Relaxed surfaces of Cs3AlGa2Te6 (C2/c)

Miller indices refer to the conventional cell with roughly a = 8.1 Å, b = 13.2 Å, c = 20.3 Å, beta = 116.0°. A slab's termination, or an adsorbate's site, needn't be the most stable one. Unless it was free, the lattice is the bulk crystal's, which may come from another functional.

A (110) slab (4 Al, 12 Cs, 8 Ga and 24 Te atoms), relaxed in r2SCAN+rVV10:
48
Lattice="7.7096 0 0 3.3053 19.424 0 0 0 27.5279" pbc="T T F"
Cs 9.473 12.138 8.522
Te 0.817 0.09 8.591
Cs 3.207 5.714 8.567
Te 7.049 6.548 8.562
Te 5.597 13.047 8.576
Cs 8.01 18.648 8.595
Te 9.972 15.665 9.941
Te 5.187 2.747 9.977
Te 3.741 9.215 10.004
Ga 7.509 1.613 10.466
Al 6.724 4.811 10.507
Ga 6.065 8.064 10.456
Ga 5.27 11.303 10.512
Al 4.582 14.553 10.463
Ga 3.78 17.745 10.505
Te 1.28 3.675 11.183
Te 7.538 10.141 11.154
Te 6.054 16.613 11.178
Te 5.661 6.312 12.388
Te 4.202 12.808 12.396
Te 10.398 19.259 12.373
Cs 3.253 0.716 12.905
Cs 8.084 13.674 12.933
Cs 1.835 7.2 12.983
Cs 5.671 9.68 14.545
Cs 7.131 3.206 14.595
Cs 4.253 16.164 14.623
Te 3.303 4.072 15.132
Te 1.844 10.568 15.14
Te 8.122 17.045 15.155
Te 6.225 13.205 16.345
Te 1.451 0.267 16.35
Te 7.677 6.739 16.374
Ga 2.236 5.577 17.016
Al 8.491 12.069 17.021
Ga 7.031 18.559 17.023
Al 2.924 2.327 17.065
Ga 9.15 8.816 17.072
Ga 7.706 15.267 17.062
Te 3.764 7.666 17.523
Te 5.243 1.215 17.587
Te 10.028 14.133 17.55
Te 6.688 16.79 18.936
Cs 10.51 17.656 18.933
Te 1.908 3.833 18.952
Cs 5.742 4.742 19.006
Te 8.166 10.332 18.966
Cs 4.299 11.166 18.96

A (010) slab (4 Al, 12 Cs, 8 Ga and 24 Te atoms), relaxed in r2SCAN+rVV10:
48
Lattice="8.0474 0 0 -0.3916 18.0409 0 0 0 26.493" pbc="T T F"
Cs 7.3 1.479 8.248
Cs 4.575 7.541 8.248
Cs 1.718 13.531 8.24
Te 3.871 3.619 8.426
Te -0.043 5.402 8.426
Te 1.021 9.608 8.422
Te 5.181 11.437 8.447
Te 6.303 15.624 8.447
Te 2.416 17.453 8.422
Ga 3.318 1.521 9.907
Al 1.914 4.51 9.928
Ga 0.51 7.5 9.907
Ga 7.141 10.536 9.95
Al 5.742 13.531 9.922
Ga 4.343 16.525 9.95
Te 5.248 0.596 11.446
Te 1.361 2.415 11.422
Te 2.467 6.606 11.422
Te 6.627 8.424 11.446
Te 7.699 12.643 11.433
Te 3.784 14.419 11.433
Cs 5.938 4.51 11.723
Cs 3.076 10.5 11.716
Cs 0.36 16.561 11.716
Cs 3.272 1.479 14.777
Cs 0.556 7.541 14.777
Cs 5.742 13.531 14.77
Te 5.052 9.617 15.047
Te 6.432 17.445 15.047
Te 7.895 3.622 15.06
Te 3.98 5.398 15.06
Te 1.165 11.435 15.071
Te 2.272 15.626 15.071
Ga 7.336 1.515 16.543
Ga 4.539 7.505 16.543
Al 5.938 4.51 16.571
Ga 3.122 10.541 16.586
Al 1.718 13.531 16.565
Ga 0.314 16.52 16.586
Te 5.377 2.417 18.046
Te 6.498 6.604 18.046
Te 1.216 0.588 18.071
Te 2.611 8.432 18.071
Te 3.675 12.639 18.067
Te -0.238 14.422 18.067
Cs 7.104 10.5 18.245
Cs 4.379 16.562 18.245
Cs 1.914 4.51 18.253

A (001) slab (2 Al, 6 Cs, 4 Ga and 12 Te atoms), relaxed in r2SCAN+rVV10:
24
Lattice="7.7096 0 0 -3.5097 6.8645 0 0 0 33.1937" pbc="T T F"
Te 2.319 0.676 8.236
Cs 0.354 3.979 8.954
Ga -3.034 6.549 9.477
Te 4.203 4.073 9.887
Te 6.69 0.936 11.189
Al 3.306 5.312 12.037
Cs 2.903 1.12 12.184
Te 0.986 4.488 12.933
Te 4.848 5.018 14.15
Cs 6.736 1.677 15.124
Ga 2.519 4.205 15.057
Te 2.846 1.766 16.013
Te 1.559 5.432 17.18
Ga 1.886 2.994 18.136
Cs -2.332 5.522 18.07
Te -0.443 2.18 19.043
Te 3.418 2.711 20.26
Cs 1.501 6.078 21.01
Al 1.098 1.887 21.157
Te -2.286 6.262 22.004
Te 0.201 3.125 23.307
Ga -0.272 0.65 23.716
Cs 4.05 3.219 24.24
Te 2.085 6.523 24.958

A (11-1) slab (4 Al, 12 Cs, 8 Ga and 24 Te atoms), relaxed in r2SCAN+rVV10:
48
Lattice="7.7096 0 0 -0.2044 18.044 0 0 0 29.5097" pbc="T T F"
Te 1.808 11.454 8.274
Cs 5.723 10.592 8.453
Te 6.185 14.495 8.746
Ga -0.087 16.595 9.037
Te 7.221 0.924 9.185
Te 2.296 15.677 9.374
Al 0.804 13.52 9.538
Cs 3.401 1.269 9.828
Te 3.446 5.312 10.513
Cs 7.331 4.432 10.642
Ga 1.561 10.469 10.69
Te 0.081 8.291 10.926
Te 3.869 9.599 11.642
Ga 2.412 7.406 11.75
Te 0.522 12.533 11.972
Cs 4.393 13.462 12.119
Te 4.719 17.328 12.947
Al 3.147 4.398 12.962
Cs 0.817 16.44 12.984
Te 1.618 2.266 13.196
Te 5.435 3.537 13.916
Ga 3.904 1.401 14.14
Te 2.118 6.465 14.198
Cs 5.998 7.452 14.403
Cs 2.198 10.338 15.107
Te 6.078 11.325 15.312
Ga 4.291 16.389 15.37
Te 2.76 14.253 15.594
Te 6.578 15.524 16.314
Cs 7.379 1.35 16.526
Al 5.049 13.392 16.548
Te 3.476 0.462 16.562
Cs 3.802 4.328 17.391
Te -0.037 5.257 17.538
Ga 5.784 10.384 17.76
Te 4.327 8.191 17.868
Te 0.405 9.499 18.584
Ga 6.635 7.32 18.819
Cs 0.865 13.358 18.868
Te 4.749 12.478 18.997
Cs 4.795 16.521 19.682
Al 7.392 4.27 19.972
Te 5.9 2.112 20.136
Te 0.975 16.866 20.325
Ga 0.573 1.195 20.473
Te 2.01 3.295 20.764
Cs 2.472 7.198 21.057
Te 6.387 6.336 21.235

A (11-2) slab (4 Al, 12 Cs, 8 Ga and 24 Te atoms), relaxed in r2SCAN+rVV10 with the first 18 atoms held:
48
Lattice="7.7096 0 0 -3.714 19.1864 0 0 0 29.3402" pbc="T T F"
Te 1.542 4.079 12.456
Te 5.391 5.457 12.574
Te 4.853 1.138 13.162
Cs 1.004 0.3 13.404
Ga 3.869 3.55 13.564
Ga -1.919 13.159 13.608
Cs 0.995 16.412 13.802
Te -2.864 15.579 14.037
Te 4.275 11.268 14.645
Te 0.411 12.591 14.696
Te -0.16 8.28 15.303
Cs 3.69 7.447 15.538
Ga -1.104 10.7 15.732
Ga 4.531 1.123 15.776
Cs -0.314 4.373 15.936
Te 3.546 3.535 16.178
Te -0.705 18.403 16.766
Te 6.858 0.594 16.884
Te 0.085 9.295 8.292
Te 3.142 5.946 8.833
Cs -0.694 5.143 9.036
Te 7.146 1.317 9.258
Ga 1.846 8.103 9.451
Cs 3.286 1.864 9.622
Ga 4.05 18.186 9.787
Te 2.61 16.135 10.328
Te -1.268 17.411 10.34
Cs 1.942 12.206 10.789
Te -1.881 13.091 10.968
Al -2.765 15.515 11.394
Al 3.085 5.96 11.473
Cs -1.556 9.288 11.834
Te 2.298 8.433 11.965
Te 2.387 15.426 17.376
Cs -1.468 14.571 17.506
Al -0.259 8.344 17.946
Al 1.601 17.899 17.867
Te -1.143 10.769 18.372
Cs 2.744 11.653 18.552
Te 5.954 6.448 19
Te 2.075 7.724 19.012
Ga 0.636 5.674 19.553
Cs 5.114 2.809 19.718
Ga 2.839 15.757 19.889
Te 1.254 3.355 20.082
Cs -2.329 18.716 20.305
Te 1.544 17.914 20.508
Te 4.601 14.564 21.049

A (114) slab (8 Al, 24 Cs, 16 Ga and 48 Te atoms), relaxed in r2SCAN+rVV10:
96
Lattice="7.7096 0 0 1.9247 39.0708 0 0 0 29.3451" pbc="T T F"
Cs 7.606 35.413 8.187
Te 4.506 0.005 8.507
Te 2.35 3.885 8.504
Al 4.431 2.441 8.751
Te 3.783 35.72 8.844
Te 6.174 31.912 8.88
Cs 7.954 7.221 9.428
Cs 0.62 0.429 9.503
Te 4.396 14.743 9.534
Ga 4.281 33.292 9.539
Te 6.488 10.834 9.706
Ga 6.457 13.279 9.838
Te 6.133 3.809 10.106
Te 4.107 7.64 10.182
Ga 3.787 5.059 10.383
Cs 2.242 18.124 10.396
Te 8.71 21.783 10.582
Te 6.581 25.669 10.551
Cs 2.609 11.368 10.693
Ga 8.671 24.221 10.751
Te 6.099 18.552 11.063
Cs 4.509 29.127 11.08
Te 8.159 14.713 11.155
Al 5.831 15.972 11.367
Al 2.969 35.523 11.358
Cs 4.818 22.255 11.68
Te 2.858 32.905 11.655
Te 8.38 36.665 11.815
Te 2.644 25.677 12.072
Te 8.338 29.501 12.098
Ga 8.024 26.925 12.36
Cs 4.529 0.974 12.538
Ga 3.165 7.432 12.636
Cs 6.792 33.131 12.687
Te 2.839 4.81 12.83
Te 0.824 8.548 13.034
Te 4.543 36.647 13.134
Te 0.656 1.364 13.32
Ga 5.206 18.368 13.534
Ga 2.241 37.835 13.58
Cs 6.497 11.948 13.656
Cs 6.659 5.153 13.792
Te 4.848 15.768 13.796
Te 2.899 19.53 14.014
Te 4.647 8.587 14.477
Te 2.615 12.348 14.546
Cs 8.657 22.929 14.521
Al 7.326 29.313 14.504
Al 2.308 9.757 14.841
Cs 0.977 16.142 14.824
Te 7.019 26.723 14.799
Te 4.987 30.484 14.868
Te 6.735 19.54 15.331
Te 4.786 23.302 15.549
Cs 2.975 33.918 15.553
Cs 3.138 27.123 15.689
Ga 7.393 1.235 15.765
Ga 4.428 20.703 15.811
Te 8.978 37.707 16.025
Te 5.091 2.424 16.212
Te 8.811 30.523 16.311
Te 6.796 34.261 16.515
Cs 2.843 5.94 16.659
Ga 6.47 31.639 16.709
Cs 5.105 38.096 16.807
Ga 1.61 12.146 16.985
Te 1.296 9.57 17.247
Te 6.99 13.394 17.273
Te 1.255 2.406 17.53
Te 6.777 6.166 17.69
Cs 4.817 16.816 17.665
Al 6.665 3.548 17.987
Al 3.804 23.099 17.978
Te 1.475 24.358 18.19
Cs 5.125 9.944 18.265
Te 3.535 20.519 18.282
Ga 0.964 14.85 18.594
Cs 7.026 27.703 18.652
Te 3.053 13.401 18.794
Te 0.925 17.288 18.763
Cs 7.393 20.947 18.949
Ga 5.847 34.012 18.962
Te 5.527 31.431 19.163
Te 3.501 35.262 19.239
Ga 3.177 25.792 19.507
Te 3.147 28.237 19.639
Ga 5.353 5.779 19.806
Te 5.238 24.328 19.811
Cs 9.015 38.642 19.843
Cs 1.681 31.849 19.917
Te 5.851 3.351 20.501
Te 3.46 7.159 20.465
Al 5.203 36.63 20.594
Te 7.284 35.186 20.841
Te 5.128 39.066 20.838
Cs 2.029 3.658 21.158

A (22-3) slab (8 Al, 24 Cs, 16 Ga and 48 Te atoms), relaxed in r2SCAN+rVV10:
96
Lattice="7.7096 0 0 -3.9184 36.6099 0 0 0 28.185" pbc="T T F"
Te 2.234 7.753 8.491
Te -2.96 32.19 8.528
Al 2.851 5.38 8.622
Te 3.471 19.971 8.597
Te 1.43 3.248 8.707
Ga 4.102 17.602 8.704
Ga -2.318 29.829 8.684
Te 2.689 15.463 8.763
Te 3.983 27.686 8.812
Te 6.036 12.399 8.911
Te -0.384 24.58 8.936
Te 4.811 0.185 8.965
Cs 6.111 8.308 9.016
Cs -0.371 20.488 9.02
Cs 0.905 32.698 8.988
Te 5.241 4.573 9.131
Te -1.203 16.775 9.132
Te 0.076 28.976 9.124
Cs 2.244 11.51 9.16
Cs 3.523 23.757 9.185
Cs -2.898 35.954 9.263
Ga 3.747 2.485 9.72
Al 5.022 14.694 9.725
Ga -1.391 26.881 9.748
Ga 5.789 11.97 11.494
Al -0.626 24.168 11.519
Ga 0.607 36.357 11.543
Cs 7.316 2.955 12.225
Te 4.29 9.903 12.167
Te -2.14 22.117 12.17
Te -0.88 34.27 12.17
Te 3.453 2.023 12.306
Te 4.781 14.251 12.317
Cs 0.938 15.178 12.305
Te -1.628 26.444 12.346
Te -0.111 6.907 12.382
Te 1.186 19.138 12.412
Cs 2.245 27.405 12.365
Te 2.455 31.36 12.411
Cs 3.704 6.056 12.538
Cs -1.439 30.419 12.547
Te 0.387 11.266 12.557
Cs 5.014 18.274 12.567
Te 1.682 23.504 12.593
Te 2.916 35.712 12.638
Ga 6.594 9.198 13.21
Ga 0.17 21.436 13.214
Al 1.425 33.633 13.239
Al -0.453 6.463 14.946
Ga 0.802 18.66 14.971
Ga 2.088 30.898 14.975
Te 5.765 4.383 15.547
Cs 2.411 9.676 15.638
Te -0.71 16.591 15.592
Cs 3.668 21.821 15.618
Te 0.585 28.829 15.628
Cs -2.733 34.039 15.647
Te 6.227 8.736 15.774
Cs -1.273 12.69 15.82
Te 2.6 13.651 15.839
Te -0.214 20.957 15.773
Te 1.083 33.188 15.803
Te 1.438 1.463 15.879
Cs 0.034 24.918 15.88
Te 3.9 25.845 15.868
Cs 5.283 0.53 15.96
Te 1.852 5.826 16.015
Te 3.111 17.978 16.015
Te 4.391 30.192 16.018
Ga 0.365 3.739 16.642
Al 1.598 15.928 16.666
Ga 2.893 28.125 16.691
Ga 2.363 13.214 18.437
Ga 1.143 1 18.465
Al 3.66 25.402 18.46
Cs 3.87 4.141 18.922
Cs 5.158 16.339 19
Cs -1.272 28.586 19.025
Te 0.896 11.12 19.061
Te 2.175 23.321 19.053
Te 3.441 35.523 19.054
Te 0.079 3.3 19.22
Cs 0.067 7.397 19.197
Te 1.356 15.516 19.25
Cs 1.343 19.608 19.165
Cs 2.571 31.787 19.169
Te 2.646 27.697 19.274
Te 4.698 12.409 19.373
Te -1.717 24.633 19.422
Te 3.46 0.237 19.478
Ga 3.289 10.267 19.501
Ga 4.579 22.494 19.481
Te 5.211 20.125 19.588
Al -1.879 34.715 19.563
Te 3.932 7.905 19.657
Te -1.262 32.343 19.694

A (13-3) slab (8 Al, 24 Cs, 16 Ga and 48 Te atoms), relaxed in r2SCAN+rVV10:
96
Lattice="13.7462 0 0 0.0433 19.5426 0 0 0 29.5728" pbc="T T F"
Te 3.735 7.419 8.239
Te 8.329 13.951 8.241
Te 12.897 0.913 8.279
Cs 0.838 4.628 8.349
Cs 5.478 11.089 8.331
Cs 10.081 17.644 8.37
Te 7.321 4.605 8.686
Te 11.888 11.093 8.675
Te 2.767 17.626 8.693
Al 4.927 5.436 9.068
Ga 9.521 11.984 9.096
Ga 0.388 18.478 9.108
Te 6.816 0.236 9.64
Te 11.37 6.725 9.62
Te 2.232 13.264 9.607
Ga 6.358 2.752 10.288
Ga 10.961 9.239 10.293
Al 1.81 15.77 10.289
Te 3.841 3.546 10.441
Te 8.464 10.085 10.499
Te 13.049 16.562 10.469
Cs 10.558 2.839 10.616
Cs 1.509 9.392 10.635
Cs 6.08 15.889 10.637
Cs 3.522 0.089 11.937
Cs 8.07 6.6 11.93
Cs 12.665 13.072 11.925
Ga 7.698 0.218 12.113
Te 0.995 5.798 12.121
Al 12.286 6.728 12.074
Te 5.589 12.277 12.101
Ga 3.146 13.257 12.066
Te 10.196 18.817 12.152
Te 11.958 9.246 12.746
Te 2.807 15.781 12.735
Te 7.307 2.744 12.758
Te 0.105 1.665 13.232
Te 4.654 8.155 13.226
Te 9.259 14.698 13.233
Ga 13.552 4.208 13.846
Te 11.088 5.117 13.785
Te 1.969 11.652 13.809
Te 6.543 18.134 13.818
Ga 4.418 10.698 13.853
Al 9.004 17.233 13.874
Cs 4.064 4.342 14.285
Cs 8.763 10.911 14.323
Cs 13.328 17.385 14.297
Cs 10.457 1.578 15.288
Cs 1.236 8.078 15.276
Cs 5.8 14.552 15.25
Ga 0.968 1.712 15.727
Al 5.56 8.23 15.699
Ga 10.146 14.764 15.72
Te 3.432 0.803 15.788
Te 8.021 7.329 15.755
Te 12.595 13.81 15.764
Te 0.67 4.255 16.341
Te 5.305 10.764 16.34
Te 9.91 17.308 16.347
Te 7.213 3.176 16.815
Te 11.757 9.681 16.838
Te 2.606 16.217 16.827
Te 4.368 6.645 17.421
Te 13.526 0.122 17.452
Ga 6.822 5.702 17.46
Ga 11.418 12.206 17.507
Te 8.975 13.186 17.472
Al 2.278 18.735 17.498
Cs 10.999 5.831 17.636
Cs 1.899 12.39 17.647
Cs 6.494 18.862 17.643
Cs 8.484 9.573 18.936
Cs 13.055 16.07 18.937
Cs 3.962 3.081 18.957
Te 10.679 2.374 19.132
Te 1.515 8.9 19.103
Te 6.1 15.377 19.074
Ga 8.162 3.168 19.285
Al 12.754 9.692 19.284
Ga 3.603 16.224 19.28
Te 7.704 5.684 19.932
Te 12.332 12.199 19.965
Te 3.194 18.738 19.953
Al 9.593 0.484 20.504
Ga 0.43 6.984 20.465
Ga 5.042 13.479 20.477
Te 7.199 1.315 20.887
Te 11.797 7.836 20.879
Te 2.676 14.369 20.898
Cs 13.682 1.292 21.224
Cs 4.482 7.819 21.202
Cs 9.085 14.374 21.242
Te 1.624 5.007 21.294
Te 6.235 11.512 21.332
Te 10.829 18.043 21.334

A (112) slab (6 Al, 18 Cs, 12 Ga and 36 Te atoms), relaxed in r2SCAN+rVV10:
72
Lattice="7.7096 0 0 2.615 27.6302 0 0 0 31.7062" pbc="T T F"
Cs 8.917 22.061 8.495
Te 5.022 23.159 8.819
Te 1.131 7.946 9.687
Te 6.892 19.113 9.666
Cs 6.73 11.248 9.936
Ga 5.213 20.855 9.939
Te 2.852 12.02 10.331
Ga 3.142 6.544 10.364
Te 3.145 4.125 10.736
Al 2.566 9.573 11.203
Al 3.859 23.526 11.178
Te 9.218 24.673 11.258
Cs 4.55 0.467 11.362
Te 4.839 8.216 11.372
Cs 6.982 4.841 11.565
Te 3.569 20.997 11.925
Te 0.705 1.058 11.977
Cs 5.142 17.079 12.515
Ga 1.817 12.442 12.713
Te 5.309 24.954 12.813
Ga 2.987 26.223 12.803
Te 7.171 13.618 12.867
Cs 7.525 21.437 13.085
Te 8.979 17.698 13.393
Te 1.473 9.96 13.562
Te 3.262 14.001 14.27
Ga 8.651 15.257 14.291
Ga 7.446 1.474 14.39
Cs 3.105 6.1 14.365
Te 5.12 2.68 14.504
Cs 5.33 10.496 14.631
Te 6.955 6.72 15.042
Te 9.681 26.616 15.203
Al 7.919 18.143 15.74
Cs 3.622 22.867 15.678
Te 5.6 19.409 15.778
Te 1.215 3.022 15.928
Al 6.606 4.288 15.966
Cs 5.808 27.195 16.029
Te 7.459 23.445 16.503
Te 7.57 15.711 16.664
Cs 1.485 11.935 17.075
Te 9.404 19.751 17.202
Cs 3.71 16.331 17.342
Ga 7.079 20.957 17.316
Ga 5.874 7.174 17.415
Te 3.553 8.43 17.436
Te 5.342 12.471 18.144
Te 5.546 4.733 18.313
Cs 7 0.994 18.622
Te 7.354 8.813 18.839
Ga 6.443 23.839 18.903
Te 4.121 25.107 18.893
Ga 4.997 9.989 18.993
Cs 1.673 5.352 19.191
Te 6.11 21.373 19.729
Te 3.246 1.434 19.781
Cs 7.542 17.59 20.141
Te 1.976 14.215 20.334
Cs 2.265 21.964 20.345
Te 7.922 25.389 20.448
Al 4.249 12.858 20.503
Al 5.571 26.535 20.528
Te 3.67 18.306 20.97
Ga 3.673 15.887 21.342
Te 3.963 10.411 21.375
Ga 1.602 1.576 21.767
Cs 7.794 11.183 21.77
Te 7.633 3.318 22.04
Te 5.684 14.485 22.019
Te 4.408 26.902 22.887
Cs 5.607 0.37 23.211

A (112) slab (10 Al, 30 Cs, 20 Ga and 60 Te atoms), relaxed in r2SCAN+rVV10:
120
Lattice="7.7096 0 0 2.615 27.6302 0 0 0 40.6704" pbc="T T F"
Cs 8.912 22.052 8.497
Te 5.012 23.133 8.825
Te 1.117 7.985 9.679
Te 6.905 19.102 9.679
Cs 6.749 11.316 9.944
Ga 5.216 20.835 9.955
Ga 3.135 6.569 10.304
Te 2.869 12.055 10.333
Te 3.138 4.147 10.665
Al 2.58 9.599 11.182
Al 3.855 23.507 11.187
Cs 4.518 0.455 11.328
Te 4.851 8.234 11.294
Te 9.209 24.643 11.266
Cs 6.981 4.827 11.482
Te 0.668 1.04 11.907
Te 3.585 20.981 11.95
Cs 5.184 17.116 12.562
Ga 1.858 12.471 12.728
Te 5.302 24.952 12.807
Ga 2.978 26.216 12.787
Te 7.215 13.645 12.922
Cs 7.53 21.421 13.097
Te 9.023 17.723 13.441
Te 1.518 9.979 13.559
Ga 7.432 1.481 14.325
Cs 3.117 6.142 14.284
Te 3.322 14.025 14.271
Ga 8.713 15.28 14.339
Te 5.115 2.711 14.448
Cs 5.361 10.483 14.55
Te 6.971 6.734 14.949
Te 9.69 26.643 15.187
Cs 3.663 22.87 15.729
Te 1.236 3.042 15.812
Al 8.006 18.152 15.809
Al 6.641 4.297 15.877
Te 5.668 19.383 15.859
Cs 5.837 27.188 15.993
Te 7.497 23.437 16.459
Te 7.702 15.719 16.746
Cs 1.56 11.964 17.081
Ga 5.954 7.199 17.332
Te 9.486 19.767 17.273
Ga 7.153 20.975 17.343
Te 3.623 8.424 17.439
Cs 3.847 16.26 17.456
Te 5.435 12.494 17.924
Te 5.633 4.758 18.26
Cs 7.193 0.984 18.689
Te 7.456 8.835 18.748
Ga 6.481 23.9 18.849
Ga 5.126 10.059 18.861
Te 4.153 25.126 18.916
Cs 1.784 5.269 19.031
Te 3.35 1.525 19.405
Te 6.139 21.445 19.731
Cs 7.838 17.668 20.202
Al 4.452 12.94 20.316
Te 7.988 25.494 20.303
Te 2.132 14.169 20.368
Al 5.668 26.722 20.354
Cs 2.282 21.995 20.469
Te 3.982 18.218 20.939
Te 4.156 10.508 21.265
Cs 5.722 6.763 21.639
Ga 2.379 1.974 21.809
Te 5.967 14.537 21.754
Ga 3.639 15.763 21.822
Te 7.759 3.198 21.922
Cs 8.022 11.049 21.981
Te 1.872 7.275 22.41
Te 4.686 27.168 22.746
Te 3.882 3.608 23.231
Cs 6.273 23.403 23.215
Ga 1.551 4.834 23.338
Ga 2.967 18.688 23.327
Te 8.344 19.895 23.397
Cs 5.945 0.069 23.59
Te 2.419 23.944 23.925
Te 2.624 16.226 24.212
Cs 4.283 12.475 24.677
Al 0.865 7.736 24.793
Te 4.452 20.279 24.811
Te 6.269 8.99 24.859
Cs 6.457 16.793 24.942
Al 2.115 21.511 24.861
Te 8.14 13.02 25.484
Te 0.535 5.299 25.722
Cs 2.144 1.55 26.12
Te 2.391 9.322 26.222
Ga 7.782 10.551 26.346
Ga 9.117 24.382 26.331
Cs 4.388 5.891 26.387
Te 6.799 25.638 26.399
Te 5.988 2.054 27.112
Te 8.806 21.94 27.229
Cs 2.59 18.242 27.573
Te 2.905 26.018 27.749
Ga 7.142 13.447 27.883
Te 4.819 14.711 27.863
Ga 8.262 27.192 27.942
Cs 4.936 22.547 28.108
Te 6.535 18.682 28.72
Te 6.838 10.993 28.764
Cs 8.234 7.206 29.188
Cs 2.987 11.578 29.342
Te 2.654 3.798 29.377
Te 8.621 15.02 29.405
Al 4.925 2.434 29.489
Al 6.265 16.156 29.483
Te 4.367 7.885 30.005
Te 7.251 27.608 30.337
Ga 4.37 5.464 30.367
Cs 0.756 0.717 30.726
Ga 4.904 18.828 30.715
Te 6.388 4.048 30.991
Te 3.216 20.561 30.991
Te 5.109 16.53 31.846
Cs 8.918 17.611 32.174

A (11-3) slab (4 Al, 12 Cs, 8 Ga and 24 Te atoms), relaxed in r2SCAN+rVV10:
48
Lattice="7.7096 0 0 0.4859 22.4699 0 0 0 26.1473" pbc="T T F"
Te 5.408 2.348 8.383
Cs 1.567 2.955 8.383
Te 0.444 9.848 8.442
Cs 4.315 10.449 8.424
Te 3.213 17.322 8.362
Cs 7.096 18.015 8.412
Al 3.755 15.151 9.329
Ga 5.951 0.183 9.356
Ga 0.99 7.673 9.391
Te 3.393 6.945 10.012
Te 6.144 14.451 10.002
Te 1.115 21.9 10.004
Te 2.281 13.294 10.341
Te 7.244 5.774 10.354
Te 4.981 20.789 10.391
Al 1.845 5.561 11.609
Ga 4.593 13.06 11.603
Ga 7.296 20.518 11.638
Te 2.765 3.135 12.052
Te 5.54 10.641 12.081
Te 0.499 18.086 12.09
Cs 6.626 2.491 12.454
Cs 1.699 10.053 12.487
Cs 4.362 17.504 12.471
Cs 5.419 7.049 13.677
Cs 0.372 14.5 13.661
Cs 3.155 22.061 13.694
Te 1.572 6.466 14.057
Te 4.24 13.912 14.066
Te 7.016 21.418 14.095
Ga 2.484 4.035 14.509
Ga 5.188 11.493 14.545
Al 7.936 18.991 14.538
Te 4.799 3.764 15.756
Te 7.5 11.258 15.806
Te 2.537 18.779 15.794
Te 0.956 2.652 16.143
Te 3.637 10.102 16.146
Te 6.388 17.607 16.136
Ga 3.344 1.9 16.792
Al 6.026 9.401 16.818
Ga 1.08 16.879 16.757
Cs 2.684 6.537 17.735
Cs 5.465 14.104 17.723
Te 1.627 14.705 17.706
Te 6.568 7.23 17.785
Cs 0.504 21.597 17.764
Te 4.372 22.204 17.764

A (111) slab (4 Al, 12 Cs, 8 Ga and 24 Te atoms), relaxed in r2SCAN+rVV10 with the first 20 atoms held:
48
Lattice="7.7096 0 0 -0.8947 22.8744 0 0 0 28.4591" pbc="T T F"
Te 3.231 13.878 12.096
Te 0.654 0.638 12.412
Te 1.423 9.789 12.453
Te 5.624 19.439 12.704
Al 0.237 18.222 12.861
Cs 5.285 10.433 13.103
Cs 3 6.206 13.604
Ga -0.564 21.292 13.791
Te 1.763 20.072 13.933
Te 6.859 6.848 14.184
Te -0.044 16.026 14.275
Te 5.052 2.802 14.526
Ga 7.379 1.582 14.668
Cs 3.815 16.668 14.855
Cs 1.53 12.441 15.356
Al 6.578 4.652 15.598
Te 1.191 3.435 15.755
Te 5.392 13.085 16.006
Te 6.161 22.236 16.047
Te 3.584 8.996 16.363
Cs 6.569 10.346 8.476
Te 2.672 11.091 8.757
Te 0.89 7.027 9.057
Ga 2.998 5.753 9.721
Al 2.398 8.899 10.154
Cs 5.111 16.565 10.182
Te 3.069 3.421 10.439
Te 4.697 7.6 10.373
Te 1.188 17.322 10.588
Ga 1.723 12.01 11.025
Te 7.096 13.223 10.955
Cs 6.895 4.188 11.256
Cs 3.617 22.815 11.899
Ga 0.92 15.123 11.976
Ga 5.895 7.752 16.483
Cs 3.198 0.06 16.56
Cs -0.08 18.686 17.203
Ga 5.092 10.865 17.434
Te -0.281 9.651 17.504
Te 5.627 5.552 17.872
Te 3.746 19.453 18.02
Te 2.118 15.275 18.086
Cs 1.704 6.309 18.277
Al 4.417 13.976 18.305
Ga 3.817 17.121 18.738
Te 5.925 15.847 19.402
Te 4.143 11.783 19.702
Cs 0.246 12.529 19.983
